Relaxed structures from a DFT study of Sc in place of Al at the 180° domain wall on (10-10) in wurtzite AlN

They can include metastable forms and reference structures, such as a clean host or a free molecule. Learned potentials proposed many of the starting structures, and made any amorphous part.

The defect with the wall at one place (Al107N108Sc), relaxed in r2SCAN+rVV10:
216
Lattice="10.0516 0 0 0 9.1249 0 0.0001 1.5206 23.7574" pbc="T T T"
N 2.676 2.197 0.929
Al 4.585 2.197 0.933
N 7.701 2.197 0.932
Al 9.609 2.196 0.938
N 2.676 5.238 0.932
Al 4.585 5.238 0.936
N 7.699 5.238 0.937
Al 9.607 5.239 0.947
N 2.676 8.28 0.929
Al 4.585 8.28 0.933
N 7.701 8.28 0.932
Al 9.609 8.281 0.938
N 0.182 0.676 1.778
Al 2.058 0.676 1.766
N 5.207 0.676 1.776
Al 7.083 0.676 1.767
N 0.181 3.716 1.781
Al 2.058 3.717 1.767
N 5.206 3.717 1.777
Al 7.082 3.717 1.769
N 0.182 6.761 1.781
Al 2.058 6.76 1.767
N 5.206 6.76 1.777
Al 7.082 6.76 1.769
N 2.684 0.676 3.529
Al 4.573 0.676 3.535
N 7.71 0.676 3.53
Al 9.599 0.676 3.537
N 2.684 3.717 3.53
Al 4.573 3.717 3.536
N 7.71 3.717 3.532
Al 9.599 3.716 3.538
N 2.684 6.76 3.53
Al 4.573 6.76 3.536
N 7.71 6.76 3.532
Al 9.599 6.76 3.538
N 0.172 2.196 4.405
Al 2.06 2.197 4.398
N 5.197 2.197 4.404
Al 7.086 2.196 4.399
N 0.171 5.238 4.403
Al 2.06 5.238 4.397
N 5.197 5.238 4.403
Al 7.086 5.238 4.398
N 0.172 8.281 4.404
Al 2.06 8.281 4.397
N 5.197 8.281 4.404
Al 7.086 8.281 4.399
N 2.695 2.197 6.157
Al 4.57 2.197 6.167
N 7.72 2.197 6.158
Al 9.596 2.197 6.167
N 2.695 5.238 6.156
Al 4.571 5.238 6.166
N 7.72 5.238 6.158
Al 9.596 5.238 6.165
N 2.695 8.281 6.156
Al 4.571 8.281 6.166
N 7.72 8.281 6.158
Al 9.596 8.281 6.165
N 0.164 0.676 7.001
Al 2.072 0.676 6.999
N 5.189 0.676 7.004
Al 7.097 0.676 7
N 0.164 3.718 7
Al 2.072 3.718 6.999
N 5.189 3.718 7.003
Al 7.097 3.718 7
N 0.166 6.759 6.995
Al 2.074 6.759 6.996
N 5.188 6.759 7.001
Al 7.096 6.759 6.998
Al 0.257 0.675 8.849
N 2.166 0.676 8.849
N 7.191 0.676 8.85
Al 0.257 3.718 8.848
N 2.166 3.718 8.849
N 7.191 3.718 8.85
Al 0.258 6.759 8.841
N 2.167 6.759 8.846
N 7.19 6.759 8.846
Al 5.283 0.676 8.853
Al 5.283 3.718 8.853
Al 5.283 6.759 8.851
Al 2.784 2.197 9.686
N 4.661 2.197 9.697
Al 7.809 2.197 9.686
N 9.685 2.197 9.687
Al 2.785 5.239 9.684
N 4.661 5.239 9.695
Al 7.809 5.24 9.683
N 9.686 5.243 9.684
Al 2.785 8.279 9.684
N 4.661 8.279 9.695
Al 7.809 8.278 9.683
N 9.686 8.276 9.684
Al 0.268 2.197 11.443
N 2.156 2.197 11.448
Al 0.273 5.248 11.437
N 2.16 5.241 11.447
N 7.182 5.241 11.445
Al 0.273 8.271 11.437
N 2.16 8.277 11.447
N 7.182 8.277 11.445
Al 5.297 2.197 11.455
N 7.185 2.197 11.45
Al 5.296 5.24 11.452
Al 5.296 8.278 11.453
Al 2.778 3.719 12.32
N 4.668 3.719 12.323
Al 7.806 3.722 12.318
N 9.697 3.732 12.292
Al 2.78 6.759 12.326
N 4.672 6.759 12.328
Al 7.803 6.759 12.323
N 9.697 6.759 12.323
Al 2.778 9.8 12.32
N 4.668 9.799 12.322
Al 7.806 9.796 12.318
N 9.697 9.787 12.292
Al 0.266 3.73 14.041
Al 0.266 9.788 14.041
N 2.161 3.715 14.082
Al 5.296 3.727 14.077
N 7.177 3.732 14.073
Al 0.268 6.759 14.081
N 2.157 6.759 14.085
Al 5.295 6.759 14.085
N 7.187 6.759 14.082
N 2.161 9.803 14.081
Al 5.296 9.791 14.077
N 7.176 9.786 14.073
N 9.641 2.197 14.81
Al 2.82 2.197 14.947
Al 7.777 2.197 14.929
N 4.707 2.197 14.951
Al 2.778 5.237 14.964
N 4.667 5.24 14.964
Al 7.807 5.239 14.963
N 9.703 5.235 14.964
Al 2.778 8.281 14.963
N 4.667 8.278 14.964
Al 7.807 8.279 14.963
N 9.703 8.283 14.964
Sc 0.246 2.197 16.717
N 2.303 2.197 16.721
Al 5.302 2.197 16.722
N 7.219 2.197 16.72
N 2.162 5.235 16.724
Al 5.295 5.248 16.719
Al 0.268 5.262 16.729
N 7.176 5.25 16.714
Al 0.269 8.257 16.729
N 2.162 8.283 16.724
Al 5.295 8.271 16.719
N 7.176 8.268 16.714
Al 2.822 3.729 17.61
N 4.707 3.727 17.609
Al 7.778 3.743 17.619
Al 2.779 6.759 17.605
N 4.667 6.759 17.605
Al 7.811 6.759 17.602
N 9.699 6.759 17.61
Al 2.822 9.789 17.61
N 4.708 9.791 17.609
Al 7.778 9.775 17.619
N 9.642 3.836 17.679
N 9.642 9.683 17.679
Al 0.265 3.742 19.396
N 2.162 3.721 19.359
Al 5.295 3.72 19.374
N 7.177 3.719 19.379
Al 0.262 6.759 19.372
N 2.156 6.759 19.362
Al 5.293 6.759 19.362
N 7.187 6.759 19.36
Al 0.265 9.776 19.395
N 2.162 9.797 19.359
Al 5.295 9.798 19.374
N 7.177 9.799 19.379
Al 2.781 2.197 20.233
N 4.668 2.197 20.241
Al 7.812 2.197 20.238
N 9.703 2.197 20.242
Al 2.784 5.242 20.238
N 4.67 5.242 20.243
Al 7.813 5.242 20.243
Al 2.784 8.277 20.238
N 4.67 8.276 20.243
Al 7.813 8.277 20.243
N 9.698 5.253 20.273
N 9.698 8.266 20.272
Al 0.273 2.197 22.009
N 2.149 2.197 21.993
Al 5.298 2.197 22.003
N 7.176 2.197 21.996
Al 0.275 5.244 22.023
N 2.151 5.239 21.997
Al 5.298 5.24 22.006
N 7.174 5.241 21.999
Al 0.275 8.275 22.023
N 2.151 8.279 21.997
Al 5.298 8.278 22.006
N 7.174 8.278 21.999
Al 2.773 3.717 22.837
N 4.681 3.717 22.841
Al 7.797 3.718 22.84
N 9.707 3.717 22.847
Al 2.774 6.759 22.841
N 4.681 6.759 22.844
Al 7.799 6.759 22.845
Al 2.773 9.801 22.837
N 4.681 9.801 22.841
Al 7.797 9.8 22.84
N 9.706 9.802 22.847
N 9.707 6.759 22.862

The defect with the wall at one place (Al107N108Sc), relaxed in r2SCAN+rVV10:
216
Lattice="10.0516 0 0 0 9.1249 0 0.0001 1.5206 23.7574" pbc="T T T"
N 2.69 2.196 0.921
Al 4.597 2.196 0.925
N 7.713 2.196 0.92
Al 9.622 2.196 0.916
N 2.689 5.238 0.924
Al 4.597 5.238 0.928
N 7.714 5.238 0.924
Al 9.623 5.237 0.923
N 2.689 8.28 0.924
Al 4.597 8.28 0.928
N 7.714 8.28 0.923
Al 9.623 8.28 0.923
N 0.194 0.68 1.758
Al 2.071 0.677 1.758
N 5.219 0.676 1.769
Al 7.095 0.676 1.758
N 0.194 3.713 1.759
Al 2.071 3.715 1.758
N 5.219 3.716 1.769
Al 7.095 3.716 1.758
N 0.195 6.759 1.762
Al 2.071 6.759 1.76
N 5.219 6.759 1.771
Al 7.096 6.759 1.76
N 2.698 0.678 3.519
Al 4.584 0.677 3.527
N 7.72 0.678 3.521
Al 9.607 0.685 3.512
N 2.698 3.714 3.519
Al 4.584 3.715 3.527
N 7.72 3.714 3.521
Al 9.607 3.708 3.512
N 2.695 6.759 3.525
Al 4.583 6.759 3.53
N 7.723 6.759 3.522
Al 9.612 6.759 3.518
N 0.183 2.196 4.398
Al 2.077 2.196 4.398
N 5.208 2.196 4.403
Al 7.1 2.196 4.401
N 0.183 5.224 4.367
Al 2.074 5.233 4.393
N 5.211 5.236 4.397
Al 7.102 5.236 4.394
N 0.183 8.293 4.367
Al 2.074 8.284 4.393
N 5.211 8.281 4.397
Al 7.102 8.281 4.395
N 2.703 5.223 6.147
Al 9.613 5.225 6.116
N 2.703 8.294 6.147
Al 9.613 8.292 6.116
N 2.693 2.196 6.157
Al 4.585 2.196 6.16
N 7.723 2.196 6.159
Al 9.612 2.196 6.156
Al 4.584 5.228 6.151
N 7.719 5.24 6.156
Al 4.584 8.289 6.151
N 7.719 8.277 6.156
N 0.238 6.759 6.884
N 0.177 0.672 7.038
Al 2.073 0.676 7.037
N 5.213 0.677 7.038
Al 7.102 0.675 7.038
N 0.177 3.72 7.038
Al 2.073 3.716 7.037
N 5.213 3.715 7.038
Al 7.102 3.718 7.038
Al 2.103 6.758 7.004
N 5.173 6.759 7.026
Al 7.059 6.758 7.022
N 2.703 0.687 8.789
Al 4.584 0.685 8.793
N 7.717 0.672 8.799
Al 9.611 0.699 8.804
N 2.704 3.705 8.789
Al 4.584 3.708 8.793
N 7.717 3.72 8.799
Al 9.611 3.693 8.804
N 2.66 6.759 8.795
Al 4.578 6.759 8.796
N 7.577 6.759 8.796
Sc 9.634 6.759 8.792
N 0.181 2.196 9.685
Al 2.068 2.196 9.676
N 5.213 2.196 9.679
Al 7.1 2.196 9.679
Al 2.102 5.213 9.693
N 5.172 5.228 9.684
Al 7.057 5.226 9.684
Al 2.102 8.305 9.693
N 5.172 8.289 9.684
Al 7.058 8.291 9.684
N 0.237 5.12 9.754
N 0.237 8.397 9.754
N 2.693 2.196 11.435
Al 4.587 2.196 11.436
N 7.724 2.196 11.436
Al 9.618 2.196 11.447
Al 4.585 5.235 11.449
N 7.718 5.235 11.433
Al 4.585 8.282 11.449
N 7.718 8.283 11.433
N 2.702 5.236 11.454
Al 9.615 5.213 11.47
N 2.702 8.281 11.454
Al 9.615 8.304 11.47
N 0.182 3.703 12.347
Al 2.067 3.714 12.317
N 5.21 3.713 12.317
Al 7.096 3.714 12.312
N 0.177 6.759 12.317
Al 2.068 6.759 12.312
N 5.212 6.759 12.315
Al 7.099 6.759 12.307
N 0.182 9.815 12.347
Al 2.067 9.803 12.317
N 5.21 9.804 12.317
Al 7.096 9.803 12.312
N 2.706 3.715 14.074
Al 4.582 3.716 14.08
N 7.729 3.716 14.072
Al 9.605 3.712 14.098
N 2.704 6.758 14.071
Al 4.582 6.759 14.078
N 7.731 6.759 14.067
Al 9.607 6.759 14.084
N 2.706 9.803 14.074
Al 4.582 9.802 14.08
N 7.729 9.801 14.072
Al 9.606 9.806 14.098
N 0.173 2.196 14.936
Al 2.082 2.196 14.92
N 5.199 2.196 14.919
Al 7.105 2.196 14.915
N 0.173 5.239 14.921
Al 2.083 5.237 14.914
N 5.199 5.238 14.915
Al 7.107 5.238 14.912
N 0.174 8.278 14.921
Al 2.083 8.28 14.914
N 5.199 8.279 14.915
Al 7.107 8.279 14.912
Al 0.273 2.196 16.779
N 2.181 2.196 16.769
Al 5.295 2.196 16.768
N 7.204 2.196 16.764
Al 0.271 5.238 16.77
N 2.179 5.238 16.764
Al 5.295 5.238 16.765
N 7.204 5.238 16.761
Al 0.271 8.279 16.77
N 2.179 8.28 16.764
Al 5.295 8.279 16.765
N 7.204 8.279 16.761
Al 2.798 3.718 17.601
N 4.674 3.718 17.609
Al 7.822 3.717 17.599
N 9.699 3.719 17.613
Al 2.798 6.759 17.599
N 4.674 6.759 17.608
Al 7.822 6.759 17.598
N 9.699 6.759 17.61
Al 2.798 9.799 17.601
N 4.674 9.799 17.609
Al 7.822 9.8 17.599
N 9.699 9.798 17.613
Al 0.281 3.718 19.37
N 2.17 3.717 19.364
Al 5.308 3.717 19.368
N 7.196 3.717 19.362
Al 0.281 6.759 19.369
N 2.17 6.759 19.362
Al 5.307 6.759 19.367
N 7.196 6.759 19.361
Al 0.282 9.799 19.37
N 2.171 9.799 19.364
Al 5.308 9.8 19.368
N 7.196 9.8 19.362
Al 2.795 2.196 20.23
N 4.683 2.196 20.235
Al 7.82 2.196 20.229
N 9.709 2.196 20.235
Al 2.794 5.238 20.231
N 4.683 5.238 20.236
Al 7.82 5.238 20.229
N 9.709 5.239 20.236
Al 2.794 8.279 20.231
N 4.683 8.279 20.236
Al 7.82 8.279 20.23
N 9.709 8.279 20.237
Al 0.284 2.196 21.997
N 2.16 2.196 21.989
Al 5.309 2.196 21.998
N 7.185 2.195 21.988
Al 0.284 5.239 21.997
N 2.16 5.238 21.99
Al 5.309 5.238 21.999
N 7.185 5.239 21.988
Al 0.284 8.279 21.999
N 2.16 8.279 21.99
Al 5.309 8.279 21.999
N 7.185 8.279 21.989
Al 2.784 3.717 22.83
N 4.692 3.717 22.833
Al 7.806 3.717 22.828
N 9.714 3.717 22.827
Al 2.783 6.759 22.832
N 4.691 6.759 22.836
Al 7.808 6.759 22.831
N 9.716 6.758 22.832
Al 2.783 9.8 22.832
N 4.691 9.8 22.835
Al 7.808 9.8 22.831
N 9.716 9.8 22.832

The defect with the wall at one place (Al107N108Sc), relaxed in r2SCAN+rVV10:
216
Lattice="10.0516 0 0 0 9.1249 0 0.0001 1.5206 23.7574" pbc="T T T"
N 2.678 2.197 0.924
Al 4.586 2.197 0.927
N 7.703 2.197 0.925
Al 9.611 2.196 0.926
N 2.678 5.239 0.924
Al 4.586 5.239 0.927
N 7.703 5.24 0.925
Al 9.611 5.24 0.926
N 2.678 8.28 0.925
Al 4.586 8.28 0.928
N 7.703 8.28 0.926
Al 9.611 8.28 0.928
N 0.183 0.676 1.768
Al 2.059 0.677 1.76
N 5.208 0.677 1.77
Al 7.085 0.676 1.761
N 0.183 3.718 1.763
Al 2.059 3.718 1.758
N 5.208 3.718 1.768
Al 7.084 3.718 1.758
N 0.183 6.76 1.768
Al 2.059 6.76 1.76
N 5.208 6.759 1.77
Al 7.085 6.76 1.761
N 2.686 0.677 3.523
Al 4.575 0.676 3.529
N 7.712 0.677 3.524
Al 9.601 0.677 3.527
N 2.687 3.718 3.52
Al 4.575 3.718 3.527
N 7.711 3.718 3.52
Al 9.6 3.718 3.519
N 2.686 6.759 3.524
Al 4.575 6.76 3.529
N 7.712 6.759 3.524
Al 9.601 6.759 3.527
N 0.174 2.202 4.387
Al 2.062 2.199 4.389
N 5.199 2.198 4.396
Al 7.087 2.198 4.39
N 0.174 5.234 4.387
Al 2.062 5.237 4.389
N 5.199 5.238 4.396
Al 7.088 5.238 4.39
N 0.172 8.28 4.392
Al 2.06 8.28 4.39
N 5.201 8.28 4.396
Al 7.09 8.28 4.394
N 2.699 2.202 6.149
N 7.721 2.199 6.149
Al 9.597 2.204 6.146
N 2.698 5.234 6.149
N 7.721 5.237 6.149
Al 9.598 5.232 6.146
N 2.699 8.28 6.148
Al 4.573 2.201 6.158
Al 4.573 5.235 6.158
Al 4.573 8.28 6.157
N 7.722 8.28 6.157
Al 9.6 8.28 6.158
N 0.179 0.689 6.963
Al 2.082 0.679 6.987
N 5.185 0.678 6.994
Al 7.095 0.68 6.992
N 0.162 3.718 6.998
Al 2.072 3.718 6.997
N 5.192 3.718 7.001
Al 7.1 3.718 6.998
N 0.179 6.747 6.963
Al 2.082 6.757 6.987
N 5.185 6.758 6.994
Al 7.095 6.756 6.992
Al 0.248 0.691 8.804
N 2.163 0.674 8.843
Al 5.28 0.687 8.844
N 7.176 0.693 8.842
Al 0.252 3.718 8.849
N 2.159 3.718 8.849
N 7.193 3.718 8.848
Al 0.248 6.745 8.804
Al 5.28 6.749 8.844
N 7.176 6.743 8.842
N 2.163 6.762 8.843
Al 5.282 3.718 8.852
N 9.623 8.281 9.529
Al 2.776 2.196 9.688
N 4.653 2.2 9.698
Al 7.806 2.199 9.691
N 9.688 2.193 9.699
Al 2.776 5.24 9.688
N 4.652 5.236 9.698
Al 7.806 5.237 9.691
N 9.688 5.243 9.699
Al 2.817 8.28 9.67
N 4.69 8.28 9.685
Al 7.776 8.28 9.652
N 7.173 2.209 11.448
N 7.173 5.227 11.448
Sc 0.244 8.28 11.443
Al 0.268 2.219 11.466
N 2.159 2.194 11.456
Al 5.294 2.206 11.456
Al 0.268 5.216 11.466
N 2.159 5.242 11.456
Al 5.294 5.229 11.456
N 2.299 8.28 11.453
Al 5.301 8.28 11.457
N 7.216 8.28 11.451
Al 2.773 3.718 12.335
N 4.663 3.718 12.337
Al 7.805 3.718 12.334
N 9.695 3.718 12.342
Al 2.816 6.748 12.341
Al 7.773 6.735 12.349
N 4.703 6.75 12.34
Al 2.816 9.812 12.341
N 4.703 9.81 12.34
Al 7.773 9.825 12.349
N 9.64 6.645 12.409
N 9.64 9.915 12.409
Al 0.261 3.718 14.103
N 2.153 3.718 14.093
Al 5.291 3.718 14.093
N 7.184 3.718 14.093
Al 0.264 6.736 14.125
N 2.158 6.756 14.091
Al 5.293 6.757 14.105
N 7.174 6.758 14.11
Al 0.264 9.825 14.125
N 2.159 9.804 14.09
Al 5.293 9.803 14.105
N 7.175 9.802 14.11
Al 2.777 2.2 14.975
N 4.667 2.2 14.974
Al 7.806 2.2 14.979
N 9.694 2.211 15.003
Al 2.777 5.236 14.975
N 4.667 5.235 14.975
Al 7.806 5.236 14.979
N 9.695 5.225 15.003
Al 2.775 8.28 14.97
N 4.664 8.28 14.972
Al 7.806 8.28 14.975
N 9.7 8.28 14.974
Al 0.267 2.203 16.748
N 2.158 2.198 16.732
Al 5.291 2.198 16.73
N 7.181 2.199 16.734
Al 0.267 5.233 16.748
N 2.158 5.238 16.732
Al 5.291 5.237 16.73
N 7.181 5.237 16.734
Al 0.266 8.28 16.734
N 2.156 8.28 16.728
Al 5.292 8.28 16.728
N 7.183 8.28 16.731
Al 2.782 3.718 17.609
N 4.67 3.718 17.608
Al 7.805 3.718 17.611
N 9.695 3.718 17.625
Al 2.78 6.76 17.605
N 4.67 6.76 17.605
Al 7.805 6.759 17.607
N 9.696 6.76 17.611
Al 2.78 9.8 17.605
N 4.67 9.801 17.605
Al 7.805 9.802 17.607
N 9.696 9.8 17.611
Al 0.266 3.718 19.374
N 2.158 3.718 19.365
Al 5.291 3.718 19.364
N 7.182 3.718 19.366
Al 0.266 6.76 19.367
N 2.158 6.76 19.362
Al 5.291 6.76 19.362
N 7.183 6.759 19.363
Al 0.266 9.8 19.366
N 2.158 9.801 19.362
Al 5.292 9.801 19.362
N 7.183 9.801 19.363
Al 2.784 2.196 20.233
N 4.671 2.196 20.237
Al 7.809 2.196 20.234
N 9.697 2.195 20.242
Al 2.784 5.239 20.233
N 4.671 5.239 20.237
Al 7.809 5.239 20.234
N 9.697 5.24 20.242
Al 2.784 8.28 20.232
N 4.671 8.28 20.236
Al 7.809 8.28 20.233
N 9.696 8.28 20.24
Al 0.272 2.196 22.002
N 2.149 2.196 21.991
Al 5.298 2.197 21.999
N 7.174 2.196 21.991
Al 0.272 5.239 22.002
N 2.149 5.239 21.991
Al 5.298 5.239 21.999
N 7.174 5.239 21.991
Al 0.272 8.281 22
N 2.149 8.28 21.99
Al 5.298 8.28 21.998
N 7.174 8.281 21.99
Al 2.772 3.718 22.832
N 4.68 3.718 22.835
Al 7.797 3.718 22.832
N 9.705 3.717 22.835
Al 2.772 6.76 22.832
N 4.68 6.76 22.835
Al 7.797 6.76 22.833
N 9.705 6.76 22.836
Al 2.772 9.801 22.833
N 4.68 9.801 22.836
Al 7.797 9.801 22.834
N 9.705 9.8 22.837

The defect with the wall at one place (Al107N108Sc), relaxed in r2SCAN+rVV10:
216
Lattice="10.0516 0 0 0 9.1249 0 0.0001 1.5206 23.7574" pbc="T T T"
N 2.678 2.196 0.923
Al 4.586 2.197 0.927
N 7.703 2.197 0.925
Al 9.612 2.196 0.924
N 2.678 5.239 0.924
Al 4.586 5.239 0.927
N 7.703 5.239 0.925
Al 9.612 5.24 0.925
N 2.678 8.28 0.925
Al 4.586 8.28 0.928
N 7.703 8.28 0.926
Al 9.612 8.28 0.927
N 0.184 0.676 1.766
Al 2.061 0.676 1.76
N 5.209 0.676 1.77
Al 7.086 0.676 1.762
N 0.185 3.718 1.76
Al 2.061 3.718 1.758
N 5.209 3.718 1.769
Al 7.085 3.718 1.759
N 0.184 6.759 1.767
Al 2.061 6.76 1.76
N 5.21 6.76 1.77
Al 7.086 6.76 1.762
N 2.689 0.677 3.522
Al 4.576 0.676 3.528
N 7.714 0.677 3.523
Al 9.602 0.677 3.523
N 2.69 3.718 3.518
Al 4.575 3.718 3.527
N 7.713 3.718 3.52
Al 9.6 3.718 3.514
N 2.689 6.759 3.522
Al 4.576 6.759 3.528
N 7.714 6.759 3.524
Al 9.602 6.758 3.523
N 0.177 2.203 4.383
Al 2.068 2.199 4.392
N 5.202 2.197 4.398
Al 7.092 2.198 4.395
N 0.177 5.233 4.384
Al 2.068 5.237 4.393
N 5.202 5.238 4.398
Al 7.092 5.238 4.395
N 0.177 8.28 4.387
Al 2.068 8.28 4.394
N 5.203 8.28 4.399
Al 7.095 8.28 4.397
N 2.693 2.201 6.149
Al 9.605 2.208 6.136
N 2.693 5.235 6.149
Al 9.605 5.228 6.136
Al 9.612 8.28 6.145
Al 4.582 2.198 6.156
N 7.714 2.2 6.152
Al 4.582 5.238 6.156
N 7.714 5.236 6.152
N 2.691 8.28 6.152
Al 4.582 8.28 6.156
N 7.719 8.28 6.155
N 0.181 0.694 6.99
Al 2.067 0.681 7.016
N 5.206 0.676 7.03
Al 7.092 0.678 7.022
N 0.175 3.718 7.029
Al 2.065 3.718 7.024
N 5.203 3.718 7.033
Al 7.09 3.718 7.029
N 0.181 6.742 6.99
Al 2.067 6.755 7.016
N 5.206 6.76 7.03
Al 7.092 6.758 7.022
Al 9.606 0.697 8.742
Al 9.606 6.739 8.742
N 2.713 0.685 8.772
Al 4.586 0.677 8.794
N 7.728 0.683 8.782
N 2.695 3.718 8.785
Al 4.571 3.718 8.793
N 7.726 3.718 8.789
Al 9.603 3.718 8.795
N 2.713 6.75 8.771
Al 4.586 6.759 8.794
N 7.728 6.753 8.782
N 0.207 8.28 9.468
N 0.17 2.192 9.637
Al 2.081 2.194 9.631
N 5.189 2.199 9.635
Al 7.098 2.199 9.636
N 0.169 5.244 9.637
Al 2.081 5.242 9.631
N 5.189 5.237 9.635
Al 7.098 5.236 9.636
Al 2.1 8.28 9.597
N 5.216 8.28 9.641
Al 7.12 8.28 9.628
N 2.235 8.28 11.444
Al 0.263 2.224 11.495
N 2.173 2.197 11.483
Al 5.274 2.204 11.486
N 7.172 2.21 11.485
Al 0.262 5.211 11.495
N 2.173 5.239 11.483
Al 5.274 5.231 11.486
N 7.171 5.226 11.485
Sc 0.135 8.28 11.473
Al 5.3 8.28 11.491
N 7.263 8.28 11.489
Al 2.779 3.718 12.332
N 4.652 3.718 12.341
Al 7.81 3.718 12.331
N 9.685 3.718 12.344
Al 2.795 6.761 12.321
N 4.679 6.759 12.34
Al 2.795 9.799 12.321
N 4.679 9.801 12.34
N 9.626 0.819 12.43
N 9.626 6.616 12.43
Al 7.776 6.719 12.363
Al 7.776 9.841 12.363
Al 0.257 3.718 14.109
N 2.147 3.718 14.093
Al 5.292 3.718 14.099
N 7.182 3.718 14.096
Al 0.264 6.732 14.136
N 2.155 6.758 14.086
Al 5.282 6.758 14.11
N 7.162 6.757 14.118
Al 0.264 9.829 14.136
N 2.155 9.802 14.086
Al 5.282 9.803 14.11
N 7.162 9.803 14.118
Al 2.771 2.2 14.971
N 4.661 2.201 14.974
Al 7.8 2.201 14.984
N 9.69 2.213 15.011
Al 2.771 5.236 14.971
N 4.661 5.234 14.974
Al 7.8 5.235 14.984
N 9.69 5.223 15.011
Al 2.768 8.28 14.969
N 4.657 8.28 14.975
Al 7.797 8.28 14.977
N 9.693 8.28 14.973
N 2.155 2.197 16.731
Al 5.287 2.198 16.732
N 7.176 2.199 16.738
N 2.155 5.238 16.731
Al 5.287 5.237 16.732
N 7.176 5.236 16.738
Al 0.26 8.28 16.735
N 2.15 8.28 16.728
Al 5.288 8.28 16.73
N 7.179 8.28 16.735
Al 0.264 2.204 16.753
Al 0.264 5.232 16.753
Al 2.778 3.718 17.608
N 4.666 3.718 17.609
Al 7.801 3.718 17.614
N 9.691 3.718 17.629
Al 2.776 6.76 17.605
N 4.666 6.76 17.606
Al 7.801 6.758 17.609
N 9.692 6.76 17.612
Al 2.776 9.8 17.605
N 4.666 9.801 17.605
Al 7.801 9.802 17.609
N 9.692 9.8 17.612
Al 0.264 3.718 19.377
N 2.156 3.718 19.365
Al 5.288 3.718 19.365
N 7.179 3.718 19.369
Al 0.263 6.76 19.368
N 2.155 6.76 19.362
Al 5.289 6.759 19.363
N 7.18 6.759 19.365
Al 0.263 9.8 19.367
N 2.155 9.801 19.362
Al 5.289 9.801 19.363
N 7.18 9.801 19.365
Al 2.782 2.196 20.233
N 4.669 2.196 20.238
Al 7.807 2.196 20.236
N 9.694 2.194 20.243
Al 2.782 5.239 20.233
N 4.668 5.239 20.238
Al 7.807 5.239 20.236
N 9.694 5.241 20.243
Al 2.782 8.28 20.232
N 4.669 8.28 20.237
Al 7.807 8.28 20.234
N 9.694 8.28 20.24
Al 0.271 2.196 22.002
N 2.148 2.196 21.991
Al 5.297 2.196 21.999
N 7.173 2.196 21.993
Al 0.271 5.239 22.002
N 2.148 5.239 21.991
Al 5.297 5.239 21.999
N 7.173 5.239 21.993
Al 0.271 8.28 22
N 2.148 8.28 21.99
Al 5.297 8.28 21.998
N 7.173 8.28 21.991
Al 2.772 3.717 22.832
N 4.68 3.718 22.835
Al 7.796 3.717 22.833
N 9.704 3.717 22.834
Al 2.772 6.76 22.832
N 4.68 6.76 22.835
Al 7.796 6.76 22.833
N 9.704 6.76 22.835
Al 2.772 9.801 22.833
N 4.679 9.801 22.836
Al 7.796 9.801 22.834
N 9.704 9.8 22.837
